Relaxed structures: P63/mmc Hf(0001) on Fm-3m TaC(100)

8 cells of Hf(0001) on 7 of TaC(100), with [11-20] along [011]; the film is strained by +0.0% and −1.0% in the plane and +0.2% along its normal. The learned potential PET-MAD placed the film on the substrate, for up to three pairs of terminations. DFT then relaxed up to 6 Å on each side of the interface, with the rest of the substrate held and the rest of the film rigid, and the same atoms of each slab alone.

The interface (C42Hf40Ta42), relaxed in r2SCAN+rVV10:
124
Lattice="3.1504 0 0 0 22.0527 0 0 0 38.4" pbc="T T F"
C 0.004 0.003 7.403
C 0.004 3.153 7.403
C 0.004 6.303 7.403
C 0.004 9.454 7.403
C 0.004 12.604 7.403
C 0.004 15.755 7.403
C 0.004 18.905 7.403
Ta 1.579 1.579 7.625
Ta 1.579 4.73 7.625
Ta 1.579 7.88 7.625
Ta 1.579 11.03 7.625
Ta 1.579 14.181 7.625
Ta 1.579 17.331 7.625
Ta 1.579 20.482 7.625
C 1.576 1.576 9.684
C 1.576 4.726 9.684
C 1.576 7.876 9.684
C 1.576 11.027 9.684
C 1.576 14.177 9.684
C 1.576 17.328 9.684
C 1.576 20.478 9.684
Ta 0 0 9.762
Ta 0 3.15 9.762
Ta 0 6.301 9.762
Ta 0 9.451 9.762
Ta 0 12.601 9.762
Ta 0 15.752 9.762
Ta 0 18.902 9.762
C 0 0 11.934
Ta 1.575 1.575 11.934
C 0 3.15 11.934
Ta 1.575 4.726 11.934
C 0 6.301 11.934
Ta 1.575 7.876 11.934
C 0 9.451 11.934
Ta 1.575 11.026 11.934
C 0 12.602 11.934
Ta 1.575 14.177 11.934
C 0 15.752 11.934
Ta 1.575 17.327 11.934
C 0 18.902 11.934
Ta 1.575 20.477 11.934
C 1.575 1.579 14.143
C 1.575 4.726 14.126
C 1.575 11.024 14.132
C 1.575 20.473 14.129
Ta 0 3.16 14.159
Ta 0 6.294 14.164
C 1.575 7.872 14.151
Ta 0 9.452 14.164
Ta 0 12.599 14.192
C 1.575 14.185 14.198
Ta 0 15.763 14.245
C 1.575 17.323 14.202
Ta 0 18.894 14.191
Ta 3.15 22.047 14.153
C 3.15 0.017 16.309
Ta 1.575 1.587 16.319
C 0 3.16 16.349
Ta 1.575 4.706 16.344
C 0 6.273 16.332
C 0.001 9.431 16.337
Ta 1.574 20.53 16.341
Ta 1.575 7.843 16.372
Ta 1.576 11.005 16.351
C 0.001 12.592 16.373
Ta 1.576 14.195 16.41
Ta 1.576 17.313 16.431
C 0 18.924 16.382
C 0 15.754 16.475
Ta 0 0.096 18.425
Ta 0.001 6.252 18.445
Ta 0.001 9.38 18.442
Ta 0 3.146 18.473
Ta 0 12.486 18.482
Ta 3.146 19.049 18.483
C 1.576 4.687 18.625
C 1.576 10.941 18.608
C 1.574 20.596 18.608
Ta 0.005 15.772 18.661
C 1.576 7.816 18.94
C 1.576 1.539 19.297
C 1.58 14.177 19.337
C 1.58 17.396 19.28
Hf 1.576 21.115 20.833
Hf 1.576 4.856 20.872
Hf 1.577 10.642 20.852
Hf 0.001 7.671 21.018
Hf 0.001 1.768 21.06
Hf 0.007 13.359 21.101
Hf 0.018 18.21 21.103
Hf 1.583 15.778 21.192
Hf 0.003 3.804 23.472
Hf 1.579 6.598 23.479
Hf 0.005 9.412 23.508
Hf 0.003 20.353 23.488
Hf 1.578 1.027 23.57
Hf 1.582 12.184 23.552
Hf 1.583 17.658 23.649
Hf 0.007 14.903 23.664
Hf 0.005 2.024 26.059
Hf 1.581 4.78 26.059
Hf 0.005 7.537 26.059
Hf 1.581 10.294 26.059
Hf 0.005 13.05 26.059
Hf 1.581 15.807 26.059
Hf 0.005 18.563 26.059
Hf 1.581 21.32 26.059
Hf 1.575 1.089 28.623
Hf 3.15 3.846 28.623
Hf 1.575 6.603 28.623
Hf 3.15 9.359 28.623
Hf 1.575 12.116 28.623
Hf 3.15 14.872 28.623
Hf 1.575 17.629 28.623
Hf 3.15 20.386 28.623
Hf 3.144 2.016 31.05
Hf 1.569 4.773 31.05
Hf 3.144 7.53 31.05
Hf 1.569 10.286 31.05
Hf 3.144 13.043 31.05
Hf 1.569 15.799 31.05
Hf 3.144 18.556 31.05
Hf 1.569 21.312 31.05

The strained slab of P63/mmc Hf(0001) alone (Hf40), relaxed in r2SCAN+rVV10:
40
Lattice="3.1504 0 0 0 22.0527 0 0 0 23.04" pbc="T T F"
Hf 0.012 1.974 6.578
Hf 1.587 4.731 6.578
Hf 0.012 7.487 6.578
Hf 1.587 10.244 6.578
Hf 0.012 13 6.578
Hf 1.587 15.757 6.578
Hf 0.012 18.513 6.578
Hf 1.587 21.27 6.578
Hf 1.587 1.048 8.947
Hf 0.012 3.805 8.946
Hf 1.587 6.561 8.947
Hf 0.012 9.318 8.947
Hf 1.587 12.075 8.947
Hf 0.012 14.831 8.947
Hf 1.587 17.588 8.947
Hf 0.012 20.344 8.947
Hf 0.013 1.994 11.518
Hf 1.589 4.751 11.518
Hf 0.013 7.508 11.518
Hf 1.589 10.264 11.518
Hf 0.013 13.021 11.518
Hf 1.589 15.777 11.518
Hf 0.013 18.534 11.518
Hf 1.589 21.291 11.518
Hf 1.583 1.06 14.082
Hf 0.007 3.817 14.082
Hf 1.583 6.573 14.082
Hf 0.007 9.33 14.082
Hf 1.583 12.086 14.082
Hf 0.007 14.843 14.082
Hf 1.583 17.6 14.082
Hf 0.007 20.356 14.082
Hf 0.002 1.987 16.509
Hf 1.577 4.744 16.509
Hf 0.002 7.5 16.509
Hf 1.577 10.257 16.509
Hf 0.002 13.013 16.509
Hf 1.577 15.77 16.509
Hf 0.002 18.526 16.509
Hf 1.577 21.283 16.509
